Relaxed point defects in HfCu4Te4 (P-43m)

Each is one defect in a periodic cell, named by the atoms that it adds and removes. Nearby atoms may have rearranged, and its site needn't be the most stable one. Unless it was free, the lattice is the bulk crystal's, which may come from another functional.

One Cu vacancy (Cu31Hf8Te32), relaxed in r2SCAN+rVV10:
71
Lattice="12.0579 0 0 0 12.0579 0 12.0579 12.0579 12.0579" pbc="T T T"
Hf 0.022 0.022 0.022
Cu 3.005 0.022 0.022
Hf 6.029 0 0
Cu 9.047 0.003 0.003
Cu 0.022 3.005 0.022
Cu 6.007 3.024 0.022
Hf 0 6.029 0
Cu 3.024 6.007 0.022
Hf 6.007 6.007 0.022
Cu 9.04 6.026 0.003
Cu 0.003 9.047 0.003
Cu 6.026 9.04 0.003
Te 1.589 1.589 1.589
Te 7.583 1.556 1.556
Te 4.44 4.44 1.589
Te 10.504 4.473 1.556
Te 1.556 7.583 1.556
Te 7.579 7.579 1.561
Te 4.473 10.504 1.556
Te 10.508 10.508 1.561
Cu 9.043 3.014 3.014
Cu 6.007 6.007 3.005
Cu 12.08 6.007 3.024
Cu 3.014 9.043 3.014
Cu 9.043 9.043 3.014
Cu 6.007 12.08 3.024
Cu 12.08 12.08 3.005
Te 13.647 4.44 4.44
Te 4.44 13.647 4.44
Te 7.583 4.473 4.473
Te 4.473 7.583 4.473
Te 10.508 7.579 4.468
Te 7.579 10.508 4.468
Te 13.614 10.504 4.473
Te 10.504 13.614 4.473
Hf 6.029 6.029 6.029
Cu 9.047 6.026 6.026
Hf 12.08 6.007 6.007
Cu 15.063 6.007 6.007
Cu 6.026 9.047 6.026
Cu 12.061 9.04 6.026
Hf 6.007 12.08 6.007
Cu 9.04 12.061 6.026
Hf 12.058 12.058 6.029
Cu 15.081 12.08 6.007
Cu 6.007 15.063 6.007
Cu 12.08 15.081 6.007
Te 7.585 7.585 7.585
Te 13.619 7.579 7.579
Te 10.502 10.502 7.585
Te 16.526 10.508 7.579
Te 7.579 13.619 7.579
Te 13.614 13.614 7.583
Te 10.508 16.526 7.579
Te 16.531 16.531 7.583
Cu 9.043 9.043 9.043
Cu 15.072 9.043 9.043
Cu 12.061 12.061 9.047
Cu 18.084 12.061 9.04
Cu 9.043 15.072 9.043
Cu 15.072 15.072 9.043
Cu 12.061 18.084 9.04
Cu 18.084 18.084 9.047
Te 13.619 10.508 10.508
Te 19.643 10.502 10.502
Te 10.508 13.619 10.508
Te 16.531 13.614 10.504
Te 13.614 16.531 10.504
Te 19.637 16.526 10.508
Te 10.502 19.643 10.502
Te 16.526 19.637 10.508
